Relaxed surfaces of TeSe (P3121)

Miller indices refer to the conventional cell with roughly a = 4.2 Å, c = 11.2 Å. A slab's termination, or an adsorbate's site, needn't be the most stable one. Unless it was free, the lattice is the bulk crystal's, which may come from another functional.

A (10-12) slab (30 Se and 30 Te atoms), relaxed in r2SCAN+rVV10 with the first 32 atoms held:
60
Lattice="8.7447 0 0 0 13.3358 0 0 0 29.8439" pbc="T T F"
Te 3.776 9.621 11.475
Te 8.149 9.621 11.475
Se 1.705 2.84 11.639
Se 6.078 2.84 11.639
Se 3.892 7.056 11.971
Se 8.264 7.056 11.971
Te 1.59 0.275 12.135
Te 5.963 0.275 12.135
Te 3.378 3.873 13.364
Te 7.75 3.873 13.364
Se 0.962 10.541 13.364
Se 5.334 10.541 13.364
Te 1.59 7.471 14.592
Te 5.963 7.471 14.592
Se 3.892 0.69 14.756
Se 8.264 0.69 14.756
Se 1.705 4.906 15.088
Se 6.078 4.906 15.088
Te 3.776 11.461 15.252
Te 8.149 11.461 15.252
Te 1.192 1.723 16.48
Te 5.564 1.723 16.48
Se 3.148 8.391 16.48
Se 7.52 8.391 16.48
Te 3.776 5.321 17.709
Te 8.149 5.321 17.709
Se 1.705 11.875 17.873
Se 6.078 11.875 17.873
Se 3.892 2.756 18.205
Se 8.264 2.756 18.205
Te 1.59 9.31 18.369
Te 5.963 9.31 18.369
Te 4.021 8.866 7.214
Se 1.897 2.111 7.507
Te 6.188 12.018 8.185
Se 4.124 5.144 8.307
Te 1.724 11.925 8.356
Se 8.356 5.075 8.495
Se 6.119 9.433 8.48
Se 2.006 9.39 8.718
Te 4.029 2.584 8.791
Te 8.541 2.567 8.914
Te 1.22 6.097 10.232
Te 5.569 6.083 10.193
Se 7.542 12.74 10.238
Se 3.225 12.785 10.259
Se 1.038 6.15 19.585
Se 5.358 6.192 19.604
Te 7.778 12.836 19.614
Te 3.384 12.851 19.648
Te 6.356 3.032 20.928
Te 1.846 3.017 21.052
Se 8.569 9.545 21.129
Se 6.166 0.523 21.346
Se 3.935 9.503 21.355
Se 1.946 0.459 21.537
Te 8.285 7.009 21.49
Te 3.999 6.919 21.652
Se 8.456 3.485 22.335
Te 1.841 10.07 22.63
